Relaxed structures from a DFT study of Ag on Re's site at the I2 stacking fault on (0001) in Re (P63/mmc)

They can include metastable forms and reference structures, such as a clean host or a free molecule. Learned potentials proposed many of the starting structures, and made any amorphous part.

A guest at one site (AgRe143), relaxed in r2SCAN:
144
Lattice="8.2762 -4.7783 0 0 9.5565 0 -1.3794 -0.7964 26.7764" pbc="T T T"
Re 6.896 -3.983 2.206
Re 2.757 -1.594 2.207
Re 4.135 0.796 2.207
Re 6.895 0.795 2.209
Re -0.002 3.184 2.207
Re 2.757 3.183 2.207
Re 4.136 5.574 2.209
Re -0.001 7.963 2.206
Re 5.515 -1.594 2.256
Re 1.377 0.795 2.272
Re 5.516 3.185 2.257
Re 1.377 5.573 2.256
Re 4.13 -2.39 4.456
Re 6.902 -2.39 4.451
Re -0.005 -0.003 4.453
Re 2.768 -0.002 4.453
Re 5.518 0.01 4.453
Re 1.382 2.398 4.453
Re 4.137 2.388 4.453
Re 6.908 2.387 4.453
Re -0.005 4.772 4.456
Re 2.768 4.773 4.453
Re 5.522 4.789 4.453
Re 1.381 7.173 4.451
Re 5.516 -1.594 6.646
Re 1.377 0.795 6.628
Re 5.516 3.185 6.646
Re 1.377 5.574 6.646
Re 6.895 -3.982 6.72
Re 2.757 -1.594 6.72
Re 4.136 0.795 6.719
Re 6.894 0.796 6.694
Re -0.002 3.185 6.72
Re 2.757 3.184 6.719
Re 4.136 5.573 6.694
Re -0.001 7.963 6.72
Re 4.153 -2.39 8.906
Re 6.892 -2.385 8.916
Re 0 0 8.884
Re 2.761 0.001 8.883
Re 5.528 -0.009 8.907
Re 1.382 2.39 8.883
Re 4.147 2.394 8.913
Re 6.887 2.387 8.907
Re 0.006 4.791 8.906
Re 2.756 4.792 8.907
Re 5.511 4.77 8.907
Re 1.381 7.161 8.916
Re 6.858 -3.982 11.136
Re 2.774 -1.626 11.138
Re 4.176 0.798 11.135
Re -0.021 3.215 11.138
Re 2.779 3.217 11.135
Re -0.02 7.93 11.136
Re 5.522 -1.596 11.183
Ag 1.379 0.796 11.154
Re 6.897 0.794 11.152
Re 5.509 3.181 11.184
Re 1.379 5.581 11.183
Re 4.136 5.576 11.152
Re 5.502 -3.18 13.386
Re 1.379 -0.822 13.423
Re 4.125 -0.787 13.367
Re 6.885 -0.788 13.387
Re -0.022 1.605 13.423
Re 2.784 1.607 13.427
Re 5.534 1.597 13.386
Re 1.381 3.965 13.367
Re 4.151 3.994 13.386
Re 6.912 3.991 13.366
Re -0.003 6.355 13.386
Re 2.76 6.356 13.387
Re 4.133 -2.386 15.61
Re 6.892 -2.389 15.626
Re -0.003 -0.002 15.621
Re 2.756 -0.003 15.632
Re 5.508 -0.001 15.62
Re 1.375 2.388 15.632
Re 4.137 2.388 15.617
Re 6.898 2.393 15.621
Re 0 4.772 15.61
Re 2.753 4.77 15.62
Re 5.521 4.777 15.621
Re 1.377 7.164 15.626
Re 1.38 -0.796 17.85
Re 0.001 1.593 17.85
Re 2.763 1.595 17.848
Re 5.516 -3.184 17.854
Re 4.143 -0.799 17.859
Re 6.9 -0.793 17.853
Re 5.519 1.595 17.854
Re 1.38 3.987 17.859
Re 4.141 3.982 17.854
Re 6.897 3.982 17.858
Re 0.001 6.369 17.854
Re 2.763 6.372 17.853
Re 4.135 -2.39 20.091
Re 6.893 -2.389 20.069
Re -0.002 -0.001 20.093
Re 2.756 -0.001 20.066
Re 5.515 -0.001 20.07
Re 1.378 2.387 20.066
Re 4.139 2.39 20.092
Re 6.897 2.388 20.069
Re -0.002 4.776 20.091
Re 2.757 4.777 20.07
Re 5.516 4.779 20.069
Re 1.378 7.164 20.069
Re 5.522 -3.185 22.312
Re 1.385 -0.797 22.314
Re 4.141 -0.791 22.311
Re 6.895 -0.797 22.314
Re 0.003 1.598 22.314
Re 2.759 1.593 22.315
Re 5.525 1.594 22.313
Re 1.385 3.981 22.311
Re 4.142 3.988 22.313
Re 6.897 3.982 22.313
Re 0.003 6.374 22.312
Re 2.757 6.37 22.314
Re 4.136 -2.391 24.514
Re -0.002 -0.001 24.512
Re 5.514 -0.001 24.548
Re 4.135 2.388 24.514
Re -0.002 4.777 24.514
Re 2.756 4.776 24.548
Re 6.895 -2.391 24.551
Re 2.756 -0.001 24.553
Re 1.377 2.387 24.553
Re 6.895 2.387 24.552
Re 5.515 4.777 24.552
Re 1.377 7.167 24.551
Re 2.767 -3.18 26.77
Re 5.515 -3.181 26.774
Re -1.371 -0.792 26.769
Re 1.378 -0.791 26.77
Re 4.142 -0.8 26.773
Re 0.004 1.589 26.77
Re 2.766 1.597 26.771
Re 5.516 1.597 26.772
Re -1.371 3.986 26.77
Re 1.379 3.987 26.773
Re 4.141 3.978 26.772
Re 0.003 6.367 26.774

A guest at one site (AgRe143), relaxed in r2SCAN:
144
Lattice="8.2762 -4.7783 0 0 9.5565 0 -1.3794 -0.7964 26.7764" pbc="T T T"
Re 4.141 -2.388 0.021
Re 0.002 0.001 0.038
Re 4.139 2.39 0.022
Re 0.002 4.781 0.021
Re 6.886 -3.979 2.227
Re 2.753 -1.593 2.225
Re 5.522 -1.592 2.228
Re 1.386 0.8 2.227
Re 4.135 0.788 2.227
Re 6.889 0.799 2.226
Re -0.003 3.181 2.225
Re 2.75 3.187 2.227
Re 5.518 3.186 2.227
Re 1.382 5.578 2.228
Re 4.137 5.567 2.226
Re -0.003 7.953 2.227
Re 4.133 -2.384 4.428
Re 0.001 0 4.364
Re 4.146 2.394 4.429
Re 0.002 4.772 4.428
Re 6.899 -2.388 4.485
Re 2.76 0.002 4.484
Re 5.519 0.002 4.459
Re 1.381 2.389 4.484
Re 6.9 2.391 4.484
Re 2.761 4.779 4.459
Re 5.521 4.78 4.484
Re 1.381 7.169 4.485
Re 6.893 -3.981 6.672
Re 2.769 -1.599 6.7
Re 5.513 -1.595 6.685
Re 1.381 0.797 6.672
Re 4.139 0.799 6.685
Re 6.898 0.793 6.686
Re 0 3.198 6.7
Re 2.761 3.185 6.685
Re 5.504 3.178 6.698
Re 1.375 5.571 6.685
Re 4.135 5.578 6.686
Re -0.001 7.96 6.672
Re 4.121 -2.377 8.923
Re 6.85 -2.382 8.893
Ag 0.002 0.001 8.928
Re 2.79 0.042 8.893
Re 5.521 0.001 8.905
Re 6.919 2.347 8.892
Re 1.431 2.396 8.893
Re 4.16 2.402 8.922
Re 0.002 4.757 8.923
Re 2.762 4.781 8.905
Re 5.492 4.819 8.892
Re 1.362 7.124 8.893
Re 2.745 -1.583 11.147
Re 0.002 3.169 11.147
Re 5.529 3.192 11.147
Re 6.875 -3.97 11.188
Re 5.509 -1.588 11.159
Re 1.403 0.81 11.188
Re 4.148 0.8 11.159
Re 6.896 0.786 11.157
Re 2.767 3.192 11.159
Re 1.379 5.565 11.159
Re 4.129 5.579 11.157
Re 0 7.939 11.188
Re 5.513 -3.183 13.38
Re 1.389 -0.801 13.397
Re 4.136 -0.798 13.371
Re 6.902 -0.799 13.361
Re 0.001 1.603 13.397
Re 2.765 1.597 13.372
Re 5.518 1.597 13.372
Re 1.377 3.981 13.371
Re 4.142 3.981 13.372
Re 6.889 3.977 13.383
Re 0 6.366 13.38
Re 2.759 6.376 13.361
Re 4.134 -2.392 15.634
Re 6.894 -2.388 15.627
Re -0.003 -0.002 15.63
Re 2.756 0.002 15.627
Re 5.516 -0.001 15.63
Re 1.38 2.386 15.627
Re 4.135 2.387 15.634
Re 6.896 2.391 15.626
Re -0.004 4.776 15.634
Re 2.757 4.778 15.63
Re 5.518 4.777 15.626
Re 1.379 7.164 15.627
Re 5.52 -3.185 17.836
Re 1.382 -0.796 17.837
Re 4.142 -0.796 17.839
Re 0.002 1.595 17.837
Re 5.517 1.593 17.836
Re 1.382 3.985 17.839
Re 4.138 3.982 17.836
Re 0.002 6.373 17.836
Re 6.899 -0.795 17.858
Re 2.759 1.593 17.861
Re 6.897 3.982 17.862
Re 2.761 6.372 17.858
Re 4.138 -2.388 20.082
Re 6.894 -2.394 20.082
Re 0.002 0.001 20.075
Re 2.755 -0.005 20.082
Re 5.512 0.001 20.082
Re 1.374 2.388 20.082
Re 4.141 2.391 20.082
Re 6.895 2.385 20.083
Re 0 4.778 20.082
Re 2.757 4.773 20.082
Re 5.513 4.779 20.083
Re 1.374 7.167 20.082
Re 5.519 -3.185 22.32
Re 1.38 -0.794 22.322
Re 4.14 -0.795 22.315
Re 6.899 -0.796 22.286
Re 0.002 1.593 22.322
Re 2.76 1.594 22.287
Re 5.519 1.594 22.32
Re 1.381 3.983 22.315
Re 4.14 3.983 22.32
Re 6.898 3.983 22.278
Re 0.001 6.372 22.32
Re 2.76 6.373 22.286
Re 4.131 -2.394 24.541
Re 6.894 -2.385 24.544
Re -0.007 -0.004 24.544
Re 2.755 0.002 24.541
Re 5.518 -0.004 24.542
Re 1.38 2.385 24.541
Re 4.128 2.384 24.544
Re 6.893 2.393 24.543
Re -0.008 4.774 24.541
Re 2.755 4.781 24.542
Re 5.519 4.773 24.543
Re 1.381 7.163 24.544
Re 5.52 -3.184 26.751
Re 1.382 -0.795 26.751
Re 4.141 -0.795 26.76
Re 0.002 1.595 26.751
Re 5.519 1.594 26.751
Re 1.382 3.984 26.76
Re 4.14 3.982 26.751
Re 0.003 6.372 26.751

A guest at one site (AgRe143), relaxed in r2SCAN:
144
Lattice="8.2762 -4.7783 0 0 9.5565 0 -1.3794 -0.7964 26.7764" pbc="T T T"
Re 5.52 -1.597 2.211
Re 1.376 0.794 2.166
Re 6.895 0.795 2.235
Re 5.509 3.181 2.21
Re 1.377 5.579 2.211
Re 4.136 5.573 2.235
Re 6.895 -3.984 2.254
Re 2.756 -1.594 2.254
Re 4.135 0.794 2.254
Re -0.002 3.184 2.254
Re 2.756 3.184 2.254
Re -0.003 7.963 2.254
Re -0.005 -0.003 4.434
Re 2.767 -0.002 4.434
Re 1.381 2.397 4.434
Re 4.144 -2.389 4.45
Re 6.89 -2.384 4.463
Re 5.522 -0.002 4.452
Re 4.15 2.396 4.462
Re 6.895 2.388 4.451
Re 0.003 4.783 4.45
Re 2.76 4.783 4.452
Re 5.516 4.777 4.451
Re 1.381 7.159 4.463
Re 6.87 -4.022 6.687
Re 2.803 -1.596 6.687
Re 5.542 -1.609 6.7
Ag 1.378 0.796 6.685
Re 4.161 0.756 6.686
Re 6.895 0.795 6.686
Re 0.019 3.225 6.687
Re 2.735 3.226 6.686
Re 5.489 3.169 6.701
Re 1.378 5.604 6.7
Re 4.136 5.574 6.686
Re -0.048 7.96 6.687
Re 4.143 -2.389 8.908
Re 6.9 -2.388 8.904
Re -0.01 -0.006 8.927
Re 2.771 -0.004 8.928
Re 5.523 -0.001 8.909
Re 1.382 2.402 8.928
Re 4.14 2.39 8.904
Re 6.896 2.389 8.909
Re 0.003 4.782 8.908
Re 2.761 4.783 8.909
Re 5.517 4.778 8.909
Re 1.382 7.17 8.904
Re 6.898 -3.983 11.141
Re 2.758 -1.589 11.141
Re 4.135 0.796 11.142
Re 0.002 3.183 11.141
Re 2.757 3.183 11.142
Re -0.001 7.966 11.141
Re 5.527 -1.598 11.155
Re 1.38 0.797 11.208
Re 6.897 0.797 11.16
Re 5.507 3.18 11.155
Re 1.379 5.585 11.155
Re 4.138 5.574 11.16
Re 5.517 -3.186 13.381
Re 1.378 -0.799 13.379
Re 4.138 -0.796 13.372
Re 6.898 -0.796 13.378
Re -0.003 1.593 13.379
Re 2.762 1.595 13.381
Re 5.517 1.592 13.38
Re 1.38 3.982 13.372
Re 4.138 3.982 13.38
Re 6.896 3.982 13.37
Re 0 6.371 13.381
Re 2.76 6.372 13.378
Re 4.136 -2.39 15.632
Re 6.893 -2.389 15.627
Re -0.002 -0.001 15.631
Re 2.757 -0.001 15.62
Re 5.515 -0.002 15.624
Re 1.377 2.388 15.62
Re 4.137 2.389 15.636
Re 6.894 2.388 15.623
Re -0.002 4.777 15.632
Re 2.755 4.777 15.624
Re 5.515 4.776 15.623
Re 1.377 7.164 15.627
Re 5.52 -3.186 17.843
Re 1.382 -0.796 17.843
Re 4.14 -0.793 17.844
Re 6.898 -0.796 17.845
Re 0.001 1.595 17.843
Re 2.759 1.593 17.845
Re 5.521 1.593 17.844
Re 1.383 3.982 17.844
Re 4.14 3.985 17.844
Re 6.897 3.982 17.846
Re 0.001 6.373 17.843
Re 2.76 6.372 17.845
Re 4.137 -2.391 20.069
Re 6.896 -2.391 20.089
Re -0.001 -0.001 20.065
Re 2.757 -0.001 20.089
Re 5.515 -0.002 20.084
Re 1.378 2.388 20.089
Re 4.137 2.388 20.069
Re 6.895 2.388 20.089
Re -0.002 4.779 20.069
Re 2.756 4.777 20.084
Re 5.516 4.777 20.089
Re 1.377 7.167 20.089
Re 5.517 -3.182 22.31
Re 1.38 -0.793 22.306
Re 4.142 -0.798 22.308
Re 6.902 -0.793 22.306
Re 0.003 1.591 22.306
Re 2.764 1.596 22.307
Re 5.517 1.596 22.308
Re 1.38 3.985 22.308
Re 4.141 3.98 22.308
Re 6.903 3.985 22.306
Re 0.003 6.369 22.31
Re 2.765 6.374 22.306
Re 6.894 -2.391 24.533
Re 2.756 -0.001 24.532
Re 5.515 -0.002 24.537
Re 1.377 2.387 24.532
Re 6.893 2.387 24.533
Re 2.755 4.777 24.537
Re 5.514 4.776 24.533
Re 1.377 7.166 24.533
Re 4.135 -2.391 24.563
Re -0.003 -0.002 24.58
Re 4.135 2.388 24.563
Re -0.003 4.776 24.563
Re 5.522 -3.185 26.766
Re 1.388 -0.797 26.768
Re 4.141 -0.789 26.769
Re 6.895 -0.799 26.77
Re 0.004 1.601 26.768
Re 2.76 1.593 26.768
Re 5.525 1.593 26.769
Re 1.387 3.981 26.769
Re 4.142 3.989 26.769
Re 6.895 3.981 26.769
Re 0.003 6.375 26.766
Re 2.756 6.371 26.77

A guest at one site (AgRe143), relaxed in r2SCAN:
144
Lattice="8.2762 -4.7783 0 0 9.5565 0 -1.3794 -0.7964 26.7764" pbc="T T T"
Re 6.893 -2.384 0.001
Re 4.148 2.395 0
Re 1.382 7.162 0.001
Re 6.87 -4.025 2.228
Re 2.802 -1.593 2.229
Re 5.54 -1.608 2.226
Ag 1.377 0.795 2.223
Re 4.16 0.754 2.229
Re 6.896 0.794 2.228
Re 0.021 3.223 2.229
Re 2.733 3.226 2.229
Re 5.489 3.169 2.226
Re 1.377 5.602 2.226
Re 4.135 5.575 2.228
Re -0.051 7.962 2.228
Re 6.894 -2.386 4.448
Re 4.146 2.394 4.448
Re 1.381 7.163 4.448
Re 4.144 -2.388 4.457
Re -0.004 -0.002 4.471
Re 2.767 -0.002 4.472
Re 5.522 -0.002 4.457
Re 1.382 2.397 4.472
Re 6.895 2.389 4.457
Re 0.004 4.783 4.457
Re 2.759 4.783 4.457
Re 5.517 4.777 4.457
Re 6.895 -3.985 6.667
Re 2.758 -1.593 6.666
Re 5.523 -1.597 6.698
Re 4.136 0.794 6.667
Re 6.896 0.795 6.688
Re -0.001 3.185 6.666
Re 2.755 3.185 6.667
Re 5.508 3.18 6.698
Re 1.378 5.581 6.698
Re 4.137 5.574 6.688
Re -0.004 7.964 6.667
Re 1.378 0.795 6.757
Re 4.138 -2.389 8.908
Re 6.901 -2.388 8.909
Re -0.003 -0.002 8.91
Re 2.766 -0.002 8.911
Re 5.519 0.005 8.908
Re 1.382 2.396 8.911
Re 4.14 2.39 8.909
Re 6.902 2.39 8.907
Re 0 4.778 8.908
Re 2.764 4.778 8.908
Re 5.521 4.783 8.907
Re 1.382 7.17 8.909
Re 5.515 -1.591 11.145
Re 1.379 0.796 11.13
Re 5.518 3.186 11.146
Re 1.38 5.572 11.145
Re 6.894 -3.983 11.164
Re 2.759 -1.593 11.166
Re 4.14 0.797 11.164
Re 6.897 0.795 11.158
Re 0 3.186 11.166
Re 2.761 3.186 11.164
Re 4.137 5.575 11.158
Re -0.002 7.962 11.164
Re 5.517 -3.184 13.375
Re 1.379 -0.794 13.375
Re 4.14 -0.795 13.379
Re 6.896 -0.798 13.377
Re 0.002 1.591 13.375
Re 2.759 1.593 13.376
Re 5.52 1.595 13.376
Re 1.381 3.983 13.379
Re 4.141 3.983 13.376
Re 6.895 3.981 13.379
Re 0.001 6.369 13.375
Re 2.757 6.371 13.377
Re 4.136 -2.392 15.624
Re 6.896 -2.391 15.631
Re -0.002 -0.001 15.62
Re 2.757 -0.002 15.633
Re 5.515 0 15.628
Re 1.377 2.388 15.633
Re 4.135 2.387 15.623
Re 6.895 2.388 15.632
Re -0.003 4.778 15.624
Re 2.757 4.776 15.628
Re 5.515 4.777 15.632
Re 1.377 7.168 15.631
Re 5.518 -3.183 17.846
Re 1.38 -0.794 17.843
Re 4.141 -0.797 17.844
Re 6.9 -0.794 17.842
Re 0.002 1.592 17.843
Re 2.761 1.594 17.844
Re 5.518 1.594 17.844
Re 1.38 3.985 17.844
Re 4.14 3.981 17.844
Re 6.899 3.983 17.842
Re 0.002 6.37 17.846
Re 2.762 6.372 17.842
Re 4.135 -2.39 20.093
Re 6.895 -2.391 20.075
Re -0.002 -0.001 20.111
Re 2.758 -0.001 20.075
Re 5.516 -0.002 20.08
Re 1.378 2.389 20.075
Re 4.136 2.388 20.093
Re 6.894 2.388 20.076
Re -0.003 4.776 20.093
Re 2.756 4.778 20.08
Re 5.515 4.777 20.076
Re 1.377 7.167 20.075
Re 5.52 -3.184 22.305
Re 1.385 -0.796 22.306
Re 4.14 -0.791 22.308
Re 6.897 -0.798 22.309
Re 0.003 1.598 22.306
Re 2.761 1.594 22.307
Re 5.524 1.593 22.308
Re 1.385 3.981 22.308
Re 4.142 3.987 22.308
Re 6.895 3.981 22.308
Re 0.003 6.372 22.305
Re 2.757 6.372 22.309
Re 4.14 -2.394 24.536
Re -0.002 -0.001 24.488
Re 5.514 -0.002 24.544
Re 4.129 2.384 24.536
Re -0.003 4.783 24.536
Re 2.756 4.776 24.544
Re 6.894 -2.392 24.564
Re 2.755 -0.003 24.565
Re 1.375 2.387 24.565
Re 6.893 2.388 24.564
Re 5.515 4.776 24.564
Re 1.376 7.166 24.564
Re 2.763 -3.186 26.765
Re 1.391 -0.799 26.752
Re 4.144 -0.797 26.766
Re 0.003 1.604 26.752
Re 5.517 1.592 26.766
Re -1.377 3.986 26.765
Re 1.382 3.987 26.766
Re 4.137 3.982 26.766
Re 6.891 3.978 26.75

A guest at one site (AgRe143), relaxed in r2SCAN:
144
Lattice="8.2762 -4.7783 0 0 9.5565 0 -1.3794 -0.7964 26.7764" pbc="T T T"
Re 4.117 -2.373 -0.002
Ag 0.003 0.002 -0.001
Re 4.167 2.406 -0.001
Re 0.004 4.752 -0.002
Re 6.886 -3.978 2.246
Re 2.762 -1.597 2.219
Re 5.514 -1.592 2.231
Re 1.386 0.8 2.247
Re 4.14 0.796 2.23
Re 6.896 0.792 2.231
Re -0.002 3.191 2.219
Re 2.759 3.187 2.23
Re 5.509 3.18 2.22
Re 1.378 5.571 2.231
Re 4.134 5.576 2.231
Re -0.002 7.953 2.246
Re 6.9 -2.388 4.435
Re 2.76 0.002 4.435
Re 1.382 2.389 4.435
Re 6.9 2.391 4.435
Re 5.521 4.78 4.435
Re 1.382 7.17 4.435
Re 4.135 -2.385 4.458
Re 0.001 0 4.506
Re 5.52 0.001 4.454
Re 4.146 2.394 4.458
Re 0.002 4.774 4.458
Re 2.761 4.78 4.454
Re 6.893 -3.981 6.692
Re 2.758 -1.594 6.693
Re 5.519 -1.593 6.69
Re 1.381 0.797 6.69
Re 4.136 0.792 6.69
Re 6.893 0.798 6.69
Re -0.002 3.186 6.693
Re 2.754 3.185 6.69
Re 5.515 3.184 6.692
Re 1.38 5.576 6.69
Re 4.137 5.57 6.69
Re -0.001 7.96 6.692
Re 4.141 -2.388 8.9
Re 6.899 -2.387 8.91
Re 0.002 0.001 8.885
Re 2.762 0.001 8.91
Re 5.52 0.001 8.908
Re 1.382 2.391 8.91
Re 4.14 2.39 8.899
Re 6.898 2.39 8.911
Re 0.003 4.78 8.9
Re 2.761 4.78 8.908
Re 5.519 4.779 8.911
Re 1.383 7.168 8.91
Re 6.897 -3.982 11.159
Re 2.759 -1.592 11.156
Re 5.516 -1.594 11.159
Re 1.38 0.797 11.16
Re 4.139 0.796 11.158
Re 6.896 0.796 11.159
Re 0.001 3.186 11.156
Re 2.759 3.186 11.158
Re 5.514 3.184 11.157
Re 1.377 5.574 11.159
Re 4.138 5.574 11.159
Re 0 7.964 11.159
Re 5.519 -3.188 13.383
Re 1.38 -0.796 13.383
Re 4.138 -0.796 13.38
Re 6.897 -0.798 13.369
Re 0.001 1.593 13.383
Re 2.759 1.593 13.37
Re 5.518 1.594 13.383
Re 1.379 3.982 13.38
Re 4.139 3.982 13.383
Re 6.895 3.981 13.363
Re -0.002 6.373 13.383
Re 2.758 6.372 13.369
Re 4.134 -2.392 15.626
Re 6.894 -2.388 15.627
Re -0.004 -0.002 15.627
Re 2.756 0.001 15.627
Re 5.516 -0.003 15.626
Re 1.378 2.386 15.627
Re 4.132 2.386 15.627
Re 6.894 2.391 15.626
Re -0.005 4.776 15.626
Re 2.756 4.778 15.626
Re 5.517 4.775 15.626
Re 1.379 7.164 15.627
Re 5.52 -3.184 17.835
Re 1.381 -0.796 17.835
Re 4.14 -0.796 17.843
Re 0.002 1.594 17.835
Re 5.518 1.594 17.836
Re 1.38 3.983 17.843
Re 4.139 3.982 17.836
Re 0.002 6.373 17.835
Re 6.898 -0.795 17.861
Re 2.759 1.593 17.862
Re 6.898 3.983 17.882
Re 2.761 6.371 17.861
Re 4.139 -2.389 20.081
Re 6.894 -2.393 20.079
Re 0.004 0.002 20.081
Re 2.755 -0.006 20.081
Re 5.511 0.002 20.08
Re 1.372 2.389 20.081
Re 4.138 2.389 20.08
Re 6.894 2.382 20.08
Re 0.001 4.779 20.081
Re 2.757 4.772 20.08
Re 5.51 4.78 20.08
Re 1.374 7.166 20.079
Re 6.898 3.983 22.239
Re 5.52 -3.185 22.334
Re 1.381 -0.793 22.334
Re 4.14 -0.796 22.312
Re 6.898 -0.803 22.295
Re 0.004 1.593 22.334
Re 2.768 1.598 22.295
Re 5.521 1.594 22.333
Re 1.381 3.983 22.312
Re 4.141 3.985 22.333
Re 0.002 6.373 22.334
Re 2.754 6.375 22.295
Re 4.132 -2.391 24.538
Re 6.894 -2.383 24.55
Re 0.003 0.002 24.526
Re 2.759 0 24.54
Re 5.517 -0.005 24.539
Re 1.38 2.389 24.54
Re 4.127 2.383 24.548
Re 6.893 2.381 24.526
Re -0.005 4.774 24.538
Re 2.754 4.78 24.539
Re 5.509 4.779 24.526
Re 1.383 7.162 24.55
Re 5.475 -3.184 26.766
Re 1.406 -0.752 26.767
Re 4.142 -0.796 26.768
Re 0.052 1.594 26.767
Re 5.545 1.553 26.767
Re 1.382 3.985 26.768
Re 4.118 4.025 26.767
Re -0.02 6.334 26.766
